Relaxed point defects in GaGeRu2 (Fm-3m)

Each is one defect in a periodic cell, named by the atoms that it adds and removes. Nearby atoms may have rearranged, and its site needn't be the most stable one. Unless it was free, the lattice is the bulk crystal's, which may come from another functional.

One interstitial H atom (Ga4Ge4HRu8), relaxed in r2SCAN with the lattice free:
17
Lattice="0 0.0769 -6.037 6.0418 0 0 0 -6.0428 0.0768" pbc="T T T"
Ge 0.027 -2.91 -5.967
Ga 0.027 -5.943 -5.938
Ga 3.048 -2.876 -5.929
Ge 3.048 -0.06 -5.856
Ru 1.543 -4.47 -4.507
Ru 4.553 -4.47 -4.507
Ru 1.512 -1.461 -4.412
Ru 4.584 -1.461 -4.412
Ga 0.027 -2.953 -2.959
Ge 3.048 -2.937 -2.975
Ge 0.027 -5.992 -2.925
Ga 3.048 -5.989 -2.905
Ru 1.481 -4.453 -1.51
Ru 4.615 -4.453 -1.51
Ru 1.546 -1.444 -1.414
Ru 4.55 -1.444 -1.414
H 3.048 -4.583 -0.939
